Relaxed structures from a DFT study of the fcc Rh(111) / 4 atomic planes of rock-salt TaN(001) / fcc Rh(111) junction

They can include metastable forms and reference structures, such as a clean host or a free molecule. Learned potentials proposed many of the starting structures, and made any amorphous part.

The stack (N40Rh150Ta40), relaxed in r2SCAN under constraints:
230
Lattice="9.7371 0 0 0.2485 9.7323 0 0 0 43" pbc="T T F"
Rh 8.21 0.409 6.5
Rh 1.086 1.058 6.5
Rh 3.699 1.707 6.5
Rh 6.312 2.356 6.5
Rh 8.925 3.005 6.5
Rh 1.801 3.653 6.5
Rh 4.414 4.302 6.5
Rh 7.027 4.951 6.5
Rh 9.64 5.6 6.5
Rh 2.516 6.249 6.5
Rh 5.13 6.898 6.5
Rh 7.743 7.546 6.5
Rh 0.619 8.195 6.5
Rh 3.232 8.844 6.5
Rh 5.845 9.493 6.5
Rh 4.098 0.198 8.688
Rh 6.711 0.846 8.688
Rh 9.324 1.495 8.688
Rh 2.2 2.144 8.688
Rh 4.813 2.793 8.688
Rh 7.426 3.442 8.688
Rh 0.302 4.091 8.688
Rh 2.915 4.739 8.688
Rh 5.528 5.388 8.688
Rh 8.142 6.037 8.688
Rh 1.018 6.686 8.688
Rh 3.631 7.335 8.688
Rh 6.244 7.984 8.688
Rh 8.857 8.632 8.688
Rh 1.733 9.281 8.688
Rh 7.813 1.928 10.841
Rh 0.71 2.588 10.822
Rh 5.92 3.875 10.849
Rh 8.534 4.527 10.838
Rh 1.427 5.184 10.827
Rh 6.633 6.466 10.839
Rh 9.258 7.126 10.831
Rh 2.143 7.775 10.838
Rh 7.347 9.062 10.834
Rh 9.978 9.723 10.824
Rh 2.612 0.639 10.854
Rh 5.21 1.28 10.858
Rh 3.331 3.232 10.876
Rh 4.042 5.818 10.889
Rh 4.748 8.413 10.877
Rh 8.222 0.391 12.984
Rh 1.096 1.083 13.005
Rh 8.947 3 12.984
Rh 1.817 3.677 13.014
Rh 7.034 4.95 13.032
Rh 9.664 5.612 12.992
Rh 2.536 6.271 13.029
Rh 7.742 7.531 13.003
Rh 0.636 8.219 13.002
Rh 3.252 8.87 13.046
Rh 3.725 1.73 13.072
Rh 6.328 2.364 13.052
Rh 4.447 4.313 13.126
Rh 5.157 6.902 13.095
Rh 5.867 9.499 13.057
Rh 9.311 1.464 15.224
Rh 7.481 3.444 15.243
Rh 0.32 4.093 15.248
Rh 8.174 6.023 15.213
Rh 8.845 8.604 15.191
Rh 4.091 0.278 15.32
Rh 6.741 0.852 15.274
Rh 2.135 2.171 15.255
Rh 2.846 4.781 15.279
Rh 1.062 6.713 15.265
Rh 3.592 7.409 15.296
Rh 1.735 9.309 15.283
Rh 4.804 2.852 15.45
Rh 6.223 8.004 15.361
Rh 5.486 5.428 15.459
Ta 9.683 2.588 17.448
Ta 5.683 0.502 17.491
Ta 2.8 1.433 17.491
Ta 6.753 3.468 17.527
Ta 3.867 4.417 17.523
Ta 0.995 5.391 17.466
Ta 7.842 6.501 17.511
Ta 4.911 7.34 17.513
Ta 2.024 8.23 17.497
Ta 8.897 9.466 17.459
N 4.775 2.455 18.019
N 5.867 5.425 18.006
N 9.781 7.406 18.048
N 0.854 0.581 18.054
N 7.703 1.586 18.068
N 1.906 3.449 18.065
N 8.735 4.499 18.062
N 2.946 6.344 18.073
N 6.927 8.395 18.054
N 3.97 9.26 18.061
N 5.715 0.556 19.909
N 2.824 1.519 19.925
N 9.664 2.52 19.919
N 6.757 3.484 19.926
N 3.878 4.435 19.898
N 0.973 5.431 19.897
N 7.81 6.411 19.944
N 4.926 7.359 19.895
N 2.021 8.342 19.906
N 8.87 9.335 19.934
Ta 0.852 0.57 20.198
Ta 7.696 1.549 20.204
Ta 4.782 2.485 20.203
Ta 1.898 3.476 20.199
Ta 8.749 4.469 20.199
Ta 5.835 5.421 20.207
Ta 2.94 6.38 20.21
Ta 9.795 7.386 20.2
Ta 6.9 8.364 20.208
Ta 3.986 9.293 20.207
Ta 5.722 0.58 22.281
Ta 2.809 1.512 22.279
Ta 9.656 2.5 22.293
Ta 6.786 3.5 22.289
Ta 3.879 4.457 22.265
Ta 0.964 5.406 22.279
Ta 7.824 6.413 22.297
Ta 4.933 7.4 22.273
Ta 2.013 8.322 22.28
Ta 8.858 9.325 22.294
N 4.791 2.518 22.537
N 5.846 5.447 22.533
N 0.845 0.543 22.568
N 7.69 1.543 22.571
N 1.906 3.465 22.583
N 8.74 4.456 22.589
N 2.954 6.392 22.592
N 9.785 7.365 22.582
N 6.898 8.363 22.562
N 3.99 9.323 22.576
N 5.729 0.623 24.417
N 9.67 2.479 24.428
N 6.765 3.53 24.426
N 0.973 5.376 24.418
N 7.807 6.428 24.449
N 4.956 7.425 24.425
N 1.996 8.29 24.427
N 8.862 9.336 24.441
N 2.805 1.483 24.455
N 3.903 4.446 24.454
Ta 0.821 0.461 25.004
Ta 7.715 1.623 25.043
Ta 4.77 2.494 24.964
Ta 1.897 3.445 24.955
Ta 8.769 4.425 25.038
Ta 5.864 5.518 24.969
Ta 2.938 6.361 24.956
Ta 9.794 7.264 25.011
Ta 6.923 8.496 25.026
Ta 3.951 9.264 24.989
Rh 2.845 1.919 27.049
Rh 3.473 4.505 27.036
Rh 4.222 7.062 27.121
Rh 0.18 1.235 27.237
Rh 5.507 2.483 27.244
Rh 8.057 3.144 27.246
Rh 0.89 3.829 27.213
Rh 8.796 5.768 27.233
Rh 1.632 6.455 27.192
Rh 9.49 8.375 27.213
Rh 2.384 9.063 27.173
Rh 5.014 9.619 27.21
Rh 7.316 0.517 27.267
Rh 6.195 5.07 27.265
Rh 6.86 7.652 27.3
Rh 3.219 0.361 29.423
Rh 1.334 2.307 29.437
Rh 3.933 2.951 29.39
Rh 2.053 4.898 29.41
Rh 4.653 5.552 29.423
Rh 2.756 7.501 29.423
Rh 5.84 1.005 29.484
Rh 8.441 1.646 29.502
Rh 6.563 3.59 29.493
Rh 9.16 4.257 29.493
Rh 7.281 6.169 29.497
Rh 9.878 6.865 29.477
Rh 5.368 8.145 29.469
Rh 7.984 8.768 29.497
Rh 0.857 9.456 29.467
Rh 1.735 0.798 31.64
Rh 4.329 1.442 31.625
Rh 9.581 2.738 31.642
Rh 2.447 3.392 31.632
Rh 5.038 4.032 31.626
Rh 0.565 5.337 31.629
Rh 3.159 5.98 31.63
Rh 5.758 6.624 31.645
Rh 1.275 7.933 31.635
Rh 3.87 8.576 31.631
Rh 8.856 0.138 31.658
Rh 6.949 2.082 31.674
Rh 7.671 4.677 31.676
Rh 8.39 7.272 31.669
Rh 6.48 9.22 31.664
Rh 7.352 0.58 33.803
Rh 0.229 1.229 33.803
Rh 2.842 1.877 33.803
Rh 5.455 2.526 33.803
Rh 8.068 3.175 33.803
Rh 0.944 3.824 33.803
Rh 3.557 4.473 33.803
Rh 6.17 5.121 33.803
Rh 8.783 5.77 33.803
Rh 1.659 6.419 33.803
Rh 4.272 7.068 33.803
Rh 6.886 7.717 33.803
Rh 9.499 8.366 33.803
Rh 2.375 9.014 33.803
Rh 4.988 9.663 33.803
Rh 3.241 0.368 35.992
Rh 5.854 1.017 35.992
Rh 8.467 1.666 35.992
Rh 1.343 2.315 35.992
Rh 3.956 2.963 35.992
Rh 6.569 3.612 35.992
Rh 9.182 4.261 35.992
Rh 2.058 4.91 35.992
Rh 4.671 5.559 35.992
Rh 7.284 6.207 35.992
Rh 9.898 6.856 35.992
Rh 2.774 7.505 35.992
Rh 5.387 8.154 35.992
Rh 8 8.803 35.992
Rh 0.876 9.452 35.992

The stack (N40Rh150Ta40), relaxed in r2SCAN under constraints:
230
Lattice="9.7371 0 0 0.2485 9.7323 0 0 0 43" pbc="T T F"
Rh 8.21 0.409 6.5
Rh 1.086 1.058 6.5
Rh 3.699 1.707 6.5
Rh 6.312 2.356 6.5
Rh 8.925 3.005 6.5
Rh 1.801 3.653 6.5
Rh 4.414 4.302 6.5
Rh 7.027 4.951 6.5
Rh 9.64 5.6 6.5
Rh 2.516 6.249 6.5
Rh 5.13 6.898 6.5
Rh 7.743 7.546 6.5
Rh 0.619 8.195 6.5
Rh 3.232 8.844 6.5
Rh 5.845 9.493 6.5
Rh 4.098 0.198 8.688
Rh 6.711 0.846 8.688
Rh 9.324 1.495 8.688
Rh 2.2 2.144 8.688
Rh 4.813 2.793 8.688
Rh 7.426 3.442 8.688
Rh 0.302 4.091 8.688
Rh 2.915 4.739 8.688
Rh 5.528 5.388 8.688
Rh 8.142 6.037 8.688
Rh 1.018 6.686 8.688
Rh 3.631 7.335 8.688
Rh 6.244 7.984 8.688
Rh 8.857 8.632 8.688
Rh 1.733 9.281 8.688
Rh 2.6 0.636 10.836
Rh 5.22 1.289 10.841
Rh 0.693 2.583 10.83
Rh 3.321 3.233 10.842
Rh 5.932 3.881 10.847
Rh 1.41 5.176 10.823
Rh 4.038 5.829 10.842
Rh 2.129 7.773 10.826
Rh 4.755 8.426 10.838
Rh 9.966 9.72 10.84
Rh 7.823 1.93 10.876
Rh 8.535 4.524 10.877
Rh 6.645 6.473 10.853
Rh 9.252 7.122 10.858
Rh 7.359 9.069 10.865
Rh 1.097 1.084 13.017
Rh 3.72 1.703 13.01
Rh 6.328 2.371 13.05
Rh 1.798 3.666 13.008
Rh 4.429 4.309 13.033
Rh 9.661 5.612 13.036
Rh 2.514 6.244 12.996
Rh 5.146 6.91 13.031
Rh 0.639 8.218 13.02
Rh 3.248 8.835 12.992
Rh 5.864 9.505 13.037
Rh 8.24 0.422 13.064
Rh 8.949 3.009 13.06
Rh 7.04 4.972 13.06
Rh 7.769 7.568 13.058
Rh 2.241 2.176 15.209
Rh 2.904 4.747 15.214
Rh 3.616 7.324 15.201
Rh 1.77 9.332 15.214
Rh 4.131 0.161 15.278
Rh 6.678 0.833 15.299
Rh 4.886 2.76 15.319
Rh 7.42 3.46 15.302
Rh 0.278 4.151 15.332
Rh 8.157 6.082 15.295
Rh 1.021 6.75 15.286
Rh 6.214 7.949 15.328
Rh 8.875 8.688 15.326
Rh 9.312 1.554 15.367
Rh 5.584 5.354 15.354
Ta 7.794 0.082 17.495
Ta 4.942 1.115 17.499
Ta 1.953 1.964 17.527
Ta 8.821 2.994 17.507
Ta 5.965 3.952 17.515
Ta 3.089 4.997 17.534
Ta 9.845 5.842 17.49
Ta 6.991 6.853 17.501
Ta 4.17 7.977 17.484
Ta 1.128 8.713 17.479
N 9.76 0.989 18.041
N 1.098 3.943 18.049
N 5.023 5.964 18.05
N 2.914 0.076 18.069
N 6.884 2.025 18.078
N 3.952 3.013 18.059
N 7.906 4.922 18.073
N 2.139 6.884 18.064
N 8.936 7.811 18.062
N 6.098 8.872 18.071
N 7.796 0.067 19.923
N 4.895 1.057 19.906
N 8.848 2.978 19.897
N 5.939 3.978 19.9
N 0.155 5.898 19.908
N 6.991 6.889 19.922
N 4.104 7.866 19.927
N 1.193 8.819 19.926
N 1.994 2.009 19.96
N 3.051 4.94 19.961
Ta 2.92 0.065 20.211
Ta 9.756 1.023 20.209
Ta 6.874 2.026 20.217
Ta 3.975 2.994 20.214
Ta 1.072 3.956 20.21
Ta 7.914 4.927 20.213
Ta 5.027 5.932 20.21
Ta 2.13 6.89 20.208
Ta 8.96 7.838 20.209
Ta 6.074 8.851 20.212
Ta 7.785 0.054 22.292
Ta 4.894 1.043 22.29
Ta 2.012 2.035 22.299
Ta 8.847 2.998 22.289
Ta 5.934 3.943 22.288
Ta 3.05 4.953 22.296
Ta 0.152 5.913 22.297
Ta 6.989 6.86 22.29
Ta 4.101 7.871 22.293
Ta 1.196 8.826 22.295
N 0.029 1.048 22.535
N 2.916 0.082 22.604
N 6.876 2.002 22.607
N 3.967 2.997 22.603
N 1.082 3.975 22.565
N 7.911 4.925 22.59
N 5.018 5.906 22.569
N 2.129 6.894 22.582
N 8.958 7.85 22.565
N 6.071 8.817 22.593
N 4.896 1.04 24.428
N 8.861 2.987 24.441
N 5.918 3.935 24.43
N 0.155 5.917 24.434
N 6.967 6.825 24.438
N 4.12 7.881 24.438
N 1.183 8.839 24.444
N 7.804 0.025 24.457
N 1.987 2.058 24.465
N 3.067 4.993 24.452
Ta 0.027 1.041 24.94
Ta 2.958 0.1 25.015
Ta 6.84 1.989 24.993
Ta 3.982 2.961 25
Ta 1.148 4.072 25.021
Ta 7.855 4.835 25.003
Ta 5.017 5.901 25.018
Ta 2.186 6.992 25.024
Ta 8.889 7.749 25.012
Ta 6.063 8.85 24.988
Rh 3.388 4.257 27.149
Rh 6.726 7.596 27.143
Rh 7.11 0.455 27.156
Rh 2.705 1.656 27.174
Rh 5.303 2.366 27.202
Rh 7.842 3.048 27.192
Rh 6.042 4.988 27.2
Rh 8.612 5.631 27.242
Rh 4.085 6.86 27.207
Rh 2.22 8.787 27.21
Rh 4.813 9.466 27.208
Rh 0.062 1.039 27.261
Rh 0.741 3.612 27.326
Rh 1.472 6.19 27.26
Rh 9.363 8.197 27.319
Rh 5.682 0.834 29.445
Rh 3.769 2.794 29.448
Rh 4.481 5.379 29.448
Rh 5.207 7.968 29.447
Rh 3.059 0.195 29.468
Rh 8.292 1.499 29.471
Rh 1.181 2.123 29.496
Rh 6.391 3.436 29.457
Rh 8.999 4.104 29.502
Rh 1.881 4.718 29.495
Rh 7.106 6.032 29.467
Rh 9.729 6.696 29.512
Rh 2.592 7.32 29.485
Rh 7.823 8.628 29.467
Rh 0.721 9.284 29.505
Rh 4.187 1.28 31.63
Rh 4.899 3.872 31.635
Rh 5.611 6.468 31.646
Rh 3.719 8.414 31.642
Rh 1.574 0.625 31.683
Rh 6.789 1.92 31.659
Rh 9.4 2.57 31.665
Rh 2.29 3.219 31.674
Rh 7.5 4.514 31.665
Rh 0.384 5.166 31.676
Rh 3.003 5.816 31.661
Rh 8.215 7.111 31.664
Rh 1.103 7.763 31.683
Rh 6.324 9.062 31.654
Rh 8.93 9.707 31.66
Rh 7.192 0.415 33.818
Rh 0.068 1.064 33.818
Rh 2.681 1.713 33.818
Rh 5.294 2.362 33.818
Rh 7.907 3.011 33.818
Rh 0.783 3.659 33.818
Rh 3.397 4.308 33.818
Rh 6.01 4.957 33.818
Rh 8.623 5.606 33.818
Rh 1.499 6.255 33.818
Rh 4.112 6.903 33.818
Rh 6.725 7.552 33.818
Rh 9.338 8.201 33.818
Rh 2.214 8.85 33.818
Rh 4.827 9.499 33.818
Rh 3.08 0.204 36.006
Rh 5.693 0.852 36.006
Rh 8.306 1.501 36.006
Rh 1.182 2.15 36.006
Rh 3.795 2.799 36.006
Rh 6.409 3.448 36.006
Rh 9.022 4.097 36.006
Rh 1.898 4.745 36.006
Rh 4.511 5.394 36.006
Rh 7.124 6.043 36.006
Rh 9.737 6.692 36.006
Rh 2.613 7.341 36.006
Rh 5.226 7.989 36.006
Rh 7.839 8.638 36.006
Rh 0.715 9.287 36.006

The stack (N40Rh150Ta40), relaxed in r2SCAN under constraints:
230
Lattice="9.7371 0 0 0.2485 9.7323 0 0 0 43" pbc="T T F"
Rh 8.21 0.409 6.5
Rh 1.086 1.058 6.5
Rh 3.699 1.707 6.5
Rh 6.312 2.356 6.5
Rh 8.925 3.005 6.5
Rh 1.801 3.653 6.5
Rh 4.414 4.302 6.5
Rh 7.027 4.951 6.5
Rh 9.64 5.6 6.5
Rh 2.516 6.249 6.5
Rh 5.13 6.898 6.5
Rh 7.743 7.546 6.5
Rh 0.619 8.195 6.5
Rh 3.232 8.844 6.5
Rh 5.845 9.493 6.5
Rh 4.098 0.198 8.688
Rh 6.711 0.846 8.688
Rh 9.324 1.495 8.688
Rh 2.2 2.144 8.688
Rh 4.813 2.793 8.688
Rh 7.426 3.442 8.688
Rh 0.302 4.091 8.688
Rh 2.915 4.739 8.688
Rh 5.528 5.388 8.688
Rh 8.142 6.037 8.688
Rh 1.018 6.686 8.688
Rh 3.631 7.335 8.688
Rh 6.244 7.984 8.688
Rh 8.857 8.632 8.688
Rh 1.733 9.281 8.688
Rh 5.2 1.276 10.836
Rh 7.83 1.937 10.825
Rh 5.914 3.874 10.842
Rh 8.549 4.534 10.822
Rh 6.634 6.473 10.84
Rh 9.266 7.13 10.826
Rh 4.735 8.413 10.842
Rh 7.358 9.072 10.832
Rh 9.982 9.722 10.836
Rh 2.602 0.627 10.88
Rh 0.714 2.585 10.851
Rh 3.313 3.227 10.862
Rh 1.433 5.179 10.873
Rh 4.023 5.821 10.852
Rh 2.146 7.765 10.89
Rh 8.228 0.433 13
Rh 1.105 1.084 13.043
Rh 6.322 2.337 12.988
Rh 8.935 3.031 13.005
Rh 7.047 4.944 12.984
Rh 9.655 5.624 13.011
Rh 5.137 6.899 13.04
Rh 7.766 7.556 12.99
Rh 0.638 8.217 13.026
Rh 5.845 9.479 13.01
Rh 3.721 1.711 13.063
Rh 1.826 3.677 13.068
Rh 4.43 4.309 13.056
Rh 2.549 6.26 13.126
Rh 3.26 8.849 13.106
Rh 6.704 0.821 15.194
Rh 7.408 3.41 15.222
Rh 5.579 5.389 15.248
Rh 8.151 6.033 15.242
Rh 6.283 7.97 15.226
Rh 9.339 1.528 15.278
Rh 2.188 2.224 15.316
Rh 4.835 2.794 15.289
Rh 0.246 4.118 15.256
Rh 0.944 6.725 15.274
Rh 8.897 8.662 15.256
Rh 1.687 9.352 15.293
Rh 4.07 0.214 15.38
Rh 2.912 4.799 15.441
Rh 3.59 7.373 15.476
Ta 7.708 4.515 17.447
Ta 9.543 0.415 17.492
Ta 6.671 1.653 17.466
Ta 3.714 2.425 17.493
Ta 0.827 3.333 17.498
Ta 4.774 5.373 17.523
Ta 1.892 6.32 17.525
Ta 8.757 7.319 17.453
Ta 5.865 8.402 17.521
Ta 2.941 9.258 17.518
N 2.8 4.365 18.041
N 3.887 7.332 18.006
N 7.809 9.314 18.046
N 4.7 0.576 18.054
N 1.753 1.439 18.07
N 8.614 2.492 18.053
N 5.73 3.504 18.07
N 9.666 5.37 18.063
N 6.767 6.413 18.062
N 0.972 8.258 18.069
N 9.533 0.517 19.908
N 6.643 1.515 19.918
N 3.744 2.472 19.929
N 0.848 3.43 19.913
N 7.693 4.432 19.926
N 4.789 5.398 19.926
N 1.905 6.353 19.894
N 8.737 7.342 19.913
N 5.835 8.322 19.925
N 2.953 9.276 19.902
Ta 4.681 0.542 20.212
Ta 1.765 1.476 20.216
Ta 8.608 2.478 20.199
Ta 5.726 3.462 20.21
Ta 2.812 4.405 20.215
Ta 9.666 5.384 20.197
Ta 6.777 6.384 20.197
Ta 3.865 7.336 20.211
Ta 0.966 8.29 20.206
Ta 7.813 9.301 20.193
Ta 9.541 0.518 22.293
Ta 6.653 1.518 22.294
Ta 3.74 2.47 22.28
Ta 0.842 3.424 22.285
Ta 7.689 4.435 22.298
Ta 4.805 5.409 22.279
Ta 1.889 6.343 22.275
Ta 8.732 7.345 22.292
Ta 5.85 8.328 22.281
Ta 2.936 9.271 22.275
N 4.664 0.532 22.565
N 1.781 1.487 22.597
N 8.613 2.476 22.578
N 5.711 3.456 22.565
N 2.829 4.41 22.589
N 9.658 5.384 22.583
N 6.767 6.381 22.573
N 3.868 7.339 22.561
N 0.972 8.296 22.577
N 7.817 9.299 22.565
N 9.542 0.504 24.428
N 6.643 1.547 24.429
N 0.848 3.392 24.421
N 7.685 4.448 24.445
N 4.824 5.442 24.436
N 1.877 6.305 24.421
N 8.738 7.359 24.437
N 5.854 8.37 24.421
N 2.924 9.232 24.449
N 3.762 2.465 24.484
Ta 4.65 0.506 24.968
Ta 1.768 1.454 24.965
Ta 8.633 2.453 25.037
Ta 5.74 3.536 24.97
Ta 2.817 4.392 24.972
Ta 9.667 5.281 24.998
Ta 6.795 6.519 25.025
Ta 3.838 7.291 24.998
Ta 0.951 8.2 24.993
Ta 7.833 9.381 25.043
Rh 3.462 2.509 27.015
Rh 3.032 9.667 27.049
Rh 4.19 5.082 27.11
Rh 5.451 0.524 27.243
Rh 8.023 1.168 27.248
Rh 0.816 1.86 27.216
Rh 8.769 3.796 27.234
Rh 1.559 4.487 27.197
Rh 9.459 6.395 27.211
Rh 2.309 7.092 27.174
Rh 4.956 7.662 27.202
Rh 0.366 8.985 27.234
Rh 6.154 3.105 27.265
Rh 6.824 5.688 27.297
Rh 7.528 8.277 27.268
Rh 2.421 1.396 29.364
Rh 3.132 3.984 29.384
Rh 1.225 5.951 29.447
Rh 3.841 6.579 29.427
Rh 1.946 8.545 29.422
Rh 4.551 9.177 29.434
Rh 6.919 0.08 29.506
Rh 9.526 0.759 29.478
Rh 5.009 2.034 29.45
Rh 7.638 2.692 29.5
Rh 0.51 3.352 29.464
Rh 5.717 4.615 29.48
Rh 8.348 5.3 29.49
Rh 6.442 7.205 29.502
Rh 9.055 7.899 29.484
Rh 1.305 0.315 31.616
Rh 3.895 0.957 31.637
Rh 6.506 1.608 31.649
Rh 2.017 2.901 31.6
Rh 4.607 3.548 31.647
Rh 2.723 5.494 31.609
Rh 0.834 7.453 31.638
Rh 3.433 8.094 31.628
Rh 6.035 8.742 31.648
Rh 9.138 2.266 31.663
Rh 7.23 4.207 31.657
Rh 9.854 4.857 31.654
Rh 5.321 6.143 31.653
Rh 7.951 6.805 31.664
Rh 8.669 9.402 31.667
Rh 5.4 0.524 33.8
Rh 8.013 1.172 33.8
Rh 0.889 1.821 33.8
Rh 3.503 2.47 33.8
Rh 6.116 3.119 33.8
Rh 8.729 3.768 33.8
Rh 1.605 4.417 33.8
Rh 4.218 5.065 33.8
Rh 6.831 5.714 33.8
Rh 9.444 6.363 33.8
Rh 2.32 7.012 33.8
Rh 4.933 7.661 33.8
Rh 7.547 8.309 33.8
Rh 0.423 8.958 33.8
Rh 3.036 9.607 33.8
Rh 6.899 0.086 35.989
Rh 9.512 0.735 35.989
Rh 2.388 1.384 35.989
Rh 5.001 2.033 35.989
Rh 7.615 2.682 35.989
Rh 0.491 3.331 35.989
Rh 3.104 3.979 35.989
Rh 5.717 4.628 35.989
Rh 8.33 5.277 35.989
Rh 1.206 5.926 35.989
Rh 3.819 6.575 35.989
Rh 6.432 7.223 35.989
Rh 9.045 7.872 35.989
Rh 1.921 8.521 35.989
Rh 4.535 9.17 35.989

The stack (N40Rh149Ta40), relaxed in r2SCAN under constraints:
229
Lattice="9.7371 0 0 0.2485 9.7323 0 0 0 43" pbc="T T F"
Rh 8.21 0.409 6.5
Rh 1.086 1.058 6.5
Rh 3.699 1.707 6.5
Rh 6.312 2.356 6.5
Rh 8.925 3.005 6.5
Rh 1.801 3.653 6.5
Rh 4.414 4.302 6.5
Rh 7.027 4.951 6.5
Rh 9.64 5.6 6.5
Rh 2.516 6.249 6.5
Rh 5.13 6.898 6.5
Rh 7.743 7.546 6.5
Rh 0.619 8.195 6.5
Rh 3.232 8.844 6.5
Rh 5.845 9.493 6.5
Rh 4.098 0.198 8.688
Rh 6.711 0.846 8.688
Rh 9.324 1.495 8.688
Rh 2.2 2.144 8.688
Rh 4.813 2.793 8.688
Rh 7.426 3.442 8.688
Rh 0.302 4.091 8.688
Rh 2.915 4.739 8.688
Rh 5.528 5.388 8.688
Rh 8.142 6.037 8.688
Rh 1.018 6.686 8.688
Rh 3.631 7.335 8.688
Rh 6.244 7.984 8.688
Rh 8.857 8.632 8.688
Rh 1.733 9.281 8.688
Rh 7.822 1.932 10.833
Rh 0.711 2.587 10.833
Rh 5.921 3.879 10.838
Rh 8.543 4.529 10.838
Rh 1.424 5.182 10.839
Rh 6.634 6.472 10.828
Rh 9.263 7.126 10.838
Rh 2.139 7.773 10.847
Rh 7.352 9.067 10.826
Rh 9.981 9.722 10.834
Rh 2.604 0.635 10.858
Rh 5.209 1.281 10.851
Rh 3.319 3.23 10.872
Rh 4.031 5.821 10.882
Rh 4.744 8.416 10.872
Rh 8.218 0.398 12.988
Rh 1.104 1.073 13.025
Rh 6.329 2.374 13.025
Rh 8.948 2.996 12.994
Rh 1.821 3.669 13.034
Rh 7.03 4.966 13.017
Rh 9.659 5.603 13.015
Rh 2.533 6.269 13.049
Rh 7.736 7.54 13
Rh 0.637 8.208 13.019
Rh 5.867 9.508 13.039
Rh 3.73 1.728 13.065
Rh 4.443 4.31 13.078
Rh 5.152 6.904 13.062
Rh 3.253 8.869 13.058
Rh 9.332 1.459 15.242
Rh 7.476 3.471 15.197
Rh 8.165 6.039 15.23
Rh 8.841 8.617 15.169
Rh 4.11 0.261 15.307
Rh 6.739 0.894 15.268
Rh 2.153 2.132 15.291
Rh 0.352 4.061 15.282
Rh 2.884 4.752 15.297
Rh 1.086 6.665 15.313
Rh 3.624 7.385 15.302
Rh 6.23 8.042 15.328
Rh 1.727 9.259 15.342
Rh 4.813 2.861 15.381
Rh 5.497 5.452 15.376
Ta 5.887 0.234 17.494
Ta 3.05 1.274 17.485
Ta 0.216 2.384 17.481
Ta 6.932 3.171 17.498
Ta 4.097 4.222 17.514
Ta 1.241 5.209 17.493
Ta 5.122 7.105 17.506
Ta 2.264 8.067 17.512
Ta 9.171 9.227 17.472
Ta 8.058 6.211 17.55
N 6.091 5.164 18.033
N 0.277 7.196 18.043
N 1.109 0.387 18.071
N 7.934 1.331 18.065
N 4.999 2.217 18.06
N 2.157 3.259 18.076
N 8.963 4.252 18.057
N 3.18 6.153 18.075
N 7.151 8.134 18.051
N 4.197 9.057 18.074
N 5.947 0.326 19.915
N 0.166 2.297 19.921
N 7.001 3.254 19.932
N 4.112 4.212 19.907
N 1.203 5.218 19.897
N 5.162 7.132 19.885
N 2.252 8.126 19.923
N 9.098 9.105 19.925
N 3.056 1.301 19.991
N 8.047 6.18 19.952
Ta 1.07 0.349 20.22
Ta 7.928 1.313 20.198
Ta 5.036 2.265 20.222
Ta 2.138 3.267 20.22
Ta 8.974 4.228 20.201
Ta 6.071 5.192 20.205
Ta 3.182 6.165 20.212
Ta 0.287 7.164 20.203
Ta 7.132 8.135 20.204
Ta 4.223 9.07 20.223
Ta 5.95 0.35 22.295
Ta 3.06 1.312 22.325
Ta 0.158 2.268 22.295
Ta 6.995 3.259 22.295
Ta 4.106 4.245 22.283
Ta 1.2 5.173 22.28
Ta 8.053 6.17 22.292
Ta 5.156 7.178 22.275
Ta 2.252 8.106 22.286
Ta 9.101 9.082 22.293
N 1.096 0.322 22.571
N 7.925 1.304 22.567
N 5.017 2.299 22.575
N 2.14 3.24 22.593
N 8.964 4.212 22.575
N 6.076 5.223 22.559
N 3.177 6.176 22.588
N 0.286 7.125 22.564
N 7.131 8.129 22.57
N 4.217 9.112 22.594
N 5.959 0.391 24.422
N 0.152 2.222 24.423
N 6.995 3.272 24.435
N 4.138 4.288 24.442
N 1.189 5.132 24.42
N 8.046 6.168 24.44
N 5.164 7.222 24.413
N 9.102 9.063 24.434
N 2.221 8.07 24.458
N 3.058 1.312 24.565
Ta 1.058 0.265 24.977
Ta 7.926 1.295 25.039
Ta 5.053 2.368 24.98
Ta 2.146 3.263 25.001
Ta 8.97 4.111 25.024
Ta 6.095 5.347 24.996
Ta 3.179 6.181 24.975
Ta 0.255 7 25.008
Ta 7.126 8.219 25.015
Ta 4.221 9.1 24.996
Rh 3.719 3.762 27.088
Rh 2.639 8.514 27.056
Rh 0.405 0.661 27.229
Rh 5.697 1.867 27.228
Rh 8.268 2.592 27.244
Rh 1.098 3.26 27.212
Rh 8.997 5.213 27.245
Rh 1.866 5.867 27.156
Rh 4.495 6.384 27.169
Rh 7.059 7.061 27.232
Rh 5.267 9 27.21
Rh 7.788 9.689 27.238
Rh 6.373 4.47 27.25
Rh 9.695 7.802 27.267
Rh 1.543 1.721 29.405
Rh 4.12 2.348 29.371
Rh 2.246 4.3 29.405
Rh 4.851 4.94 29.435
Rh 2.957 6.913 29.402
Rh 1.089 8.882 29.44
Rh 3.665 9.508 29.35
Rh 6.029 0.401 29.463
Rh 8.645 1.07 29.493
Rh 6.758 2.986 29.478
Rh 9.362 3.68 29.491
Rh 7.473 5.58 29.481
Rh 0.358 6.282 29.477
Rh 5.572 7.534 29.456
Rh 8.184 8.188 29.488
Rh 1.943 0.206 31.625
Rh 4.525 0.849 31.599
Rh 9.783 2.15 31.633
Rh 2.652 2.794 31.618
Rh 5.246 3.436 31.622
Rh 0.767 4.747 31.63
Rh 3.362 5.388 31.612
Rh 5.965 6.032 31.64
Rh 8.589 6.682 31.649
Rh 1.476 7.346 31.632
Rh 4.072 7.987 31.601
Rh 9.313 9.282 31.639
Rh 7.148 1.487 31.657
Rh 7.869 4.084 31.657
Rh 6.679 8.627 31.651
Rh 0.432 0.635 33.789
Rh 3.045 1.284 33.789
Rh 5.659 1.933 33.789
Rh 8.272 2.582 33.789
Rh 1.148 3.231 33.789
Rh 3.761 3.88 33.789
Rh 6.374 4.528 33.789
Rh 8.987 5.177 33.789
Rh 1.863 5.826 33.789
Rh 4.476 6.475 33.789
Rh 7.089 7.124 33.789
Rh 9.703 7.773 33.789
Rh 2.579 8.421 33.789
Rh 5.192 9.07 33.789
Rh 7.805 9.719 33.789
Rh 6.058 0.424 35.977
Rh 8.671 1.073 35.977
Rh 1.547 1.722 35.977
Rh 4.16 2.37 35.977
Rh 6.773 3.019 35.977
Rh 9.386 3.668 35.977
Rh 2.262 4.317 35.977
Rh 4.875 4.966 35.977
Rh 7.488 5.614 35.977
Rh 0.364 6.263 35.977
Rh 2.977 6.912 35.977
Rh 5.591 7.561 35.977
Rh 8.204 8.21 35.977
Rh 1.08 8.859 35.977
Rh 3.693 9.507 35.977
